Relaxed structures: Cmc21 WP2(010) on Fm-3m TaN(100)

3 cells of WP2(010) on 5 of TaN(100), with [100] along [011]; the film is strained by +4.0% and −2.2% in the plane and −0.3% along its normal. The learned potential PET-MAD placed the film on the substrate, for up to three pairs of terminations. DFT then relaxed up to 6 Å on each side of the interface, with the rest of the substrate held and the rest of the film rigid, and the same atoms of each slab alone.

The interface (30 N, 36 P, 30 Ta and 18 W atoms), relaxed in r2SCAN+rVV10:
114
Lattice="3.1032 0 0 0 15.5158 0 0 0 43.2" pbc="T T F"
N 2.826 3.003 6.923
N 2.826 6.106 6.923
N 2.826 9.209 6.923
N 2.826 12.312 6.923
N 2.826 15.415 6.923
Ta 1.272 1.448 7.284
Ta 1.272 4.551 7.284
Ta 1.272 7.654 7.284
Ta 1.272 10.757 7.284
Ta 1.272 13.86 7.284
Ta 2.865 3.025 9.209
Ta 2.865 6.128 9.209
Ta 2.865 9.231 9.209
Ta 2.865 12.334 9.209
Ta 2.865 15.437 9.209
N 1.314 1.476 9.46
N 1.314 4.58 9.46
N 1.314 7.683 9.46
N 1.314 10.786 9.46
N 1.314 13.889 9.46
N 2.802 3.011 11.464
N 2.802 6.114 11.464
N 2.802 9.217 11.464
N 2.802 12.32 11.464
N 2.802 15.423 11.464
Ta 1.259 1.462 11.675
Ta 1.259 4.565 11.675
Ta 1.259 7.668 11.675
Ta 1.259 10.771 11.675
Ta 1.259 13.874 11.675
Ta 0.034 3.15 13.642
Ta 0.05 12.452 13.649
Ta 0.043 0.046 13.653
Ta 3.1 6.268 13.651
Ta 0.008 9.389 13.662
N 1.577 1.599 13.937
N 1.558 4.708 13.883
N 1.547 7.832 13.919
N 1.586 14.007 13.919
N 1.571 10.914 13.961
N 3.016 0.086 15.941
N 3.039 3.206 15.881
N 3.047 6.126 15.87
N 3.042 12.44 15.868
N 3.056 9.289 15.994
Ta 1.482 7.632 16.133
Ta 1.447 13.98 16.121
Ta 1.465 1.698 16.16
Ta 1.494 4.67 16.21
Ta 1.502 10.907 16.193
Ta 0.069 15.425 18.076
Ta 3.039 2.967 18.219
Ta 3.055 6.407 18.205
N 1.537 7.944 18.229
Ta 0.021 9.473 18.158
Ta 3.094 12.418 18.222
N 1.506 4.689 18.308
N 1.549 1.416 18.351
N 1.588 13.959 18.358
N 1.557 10.93 18.498
P 3.065 2.552 20.738
P 3.064 7.376 20.652
P 3.077 12.703 20.751
W 1.509 8.899 21.871
P 3.064 0.634 22.013
P 3.063 10.893 22.031
W 1.515 14.159 21.966
W 1.511 3.84 22.063
P 3.062 5.778 22.16
P 3.062 8.36 23.669
P 3.066 13.514 23.702
P 3.062 3.182 23.778
W 1.51 1.227 23.898
W 1.51 11.543 23.904
W 1.51 6.405 23.959
P 3.06 9.992 25.099
P 3.061 15.172 25.103
P 3.06 4.846 25.158
P 1.51 2.228 26.251
P 1.51 7.4 26.251
P 1.51 12.572 26.251
W 3.062 3.774 27.406
W 3.062 8.946 27.406
W 3.062 14.118 27.406
P 1.512 0.566 27.672
P 1.512 5.738 27.672
P 1.512 10.909 27.672
P 1.512 3.159 29.238
P 1.512 8.331 29.238
P 1.512 13.503 29.238
W 3.063 1.194 29.5
W 3.063 6.366 29.5
W 3.063 11.538 29.5
P 1.51 4.826 30.661
P 1.51 9.998 30.661
P 1.51 15.17 30.661
P 3.064 2.256 31.802
P 3.064 7.428 31.802
P 3.064 12.6 31.802
W 1.513 3.803 32.989
W 1.513 8.975 32.989
W 1.513 14.146 32.989
P 3.066 0.581 33.168
P 3.066 5.753 33.168
P 3.066 10.925 33.168
W 1.515 1.21 34.9
P 3.066 3.191 34.925
W 1.515 6.382 34.9
P 3.066 8.363 34.925
W 1.515 11.554 34.9
P 3.066 13.535 34.925
P 3.064 5.003 36.258
P 3.064 10.174 36.258
P 3.064 15.346 36.258

The strained slab of Cmc21 WP2(010) alone (36 P and 18 W atoms), relaxed in r2SCAN+rVV10:
54
Lattice="3.1032 0 0 0 15.5158 0 0 0 28.8" pbc="T T F"
P 2.911 2.192 6.646
P 2.911 7.364 6.646
P 2.911 12.536 6.646
W 1.359 3.609 7.902
W 1.359 8.781 7.902
W 1.359 13.952 7.902
P 2.911 0.427 8.031
P 2.911 5.599 8.031
P 2.911 10.771 8.031
P 2.911 3.022 9.666
P 2.911 8.194 9.666
P 2.911 13.366 9.666
W 1.359 1.054 9.873
W 1.359 6.226 9.873
W 1.359 11.398 9.873
P 2.911 4.669 11.071
P 2.911 9.841 11.071
P 2.911 15.013 11.071
P 1.36 2.067 12.197
P 1.36 7.239 12.197
P 1.36 12.411 12.197
W 2.912 3.613 13.351
W 2.912 8.785 13.351
W 2.912 13.957 13.351
P 1.362 0.405 13.617
P 1.362 5.576 13.617
P 1.362 10.748 13.617
P 1.361 2.998 15.184
P 1.361 8.17 15.184
P 1.361 13.342 15.184
W 2.913 1.033 15.446
W 2.913 6.205 15.446
W 2.913 11.377 15.446
P 1.36 4.665 16.607
P 1.36 9.837 16.607
P 1.36 15.009 16.607
P 2.914 2.095 17.747
P 2.914 7.266 17.747
P 2.914 12.438 17.747
W 1.363 3.641 18.935
W 1.363 8.813 18.935
W 1.363 13.985 18.935
P 2.916 0.42 19.113
P 2.916 5.592 19.113
P 2.916 10.764 19.113
W 1.365 1.049 20.846
W 1.365 6.221 20.846
W 1.365 11.393 20.846
P 2.915 3.03 20.871
P 2.915 8.202 20.871
P 2.915 13.374 20.871
P 2.914 4.841 22.203
P 2.914 10.013 22.203
P 2.914 15.185 22.203
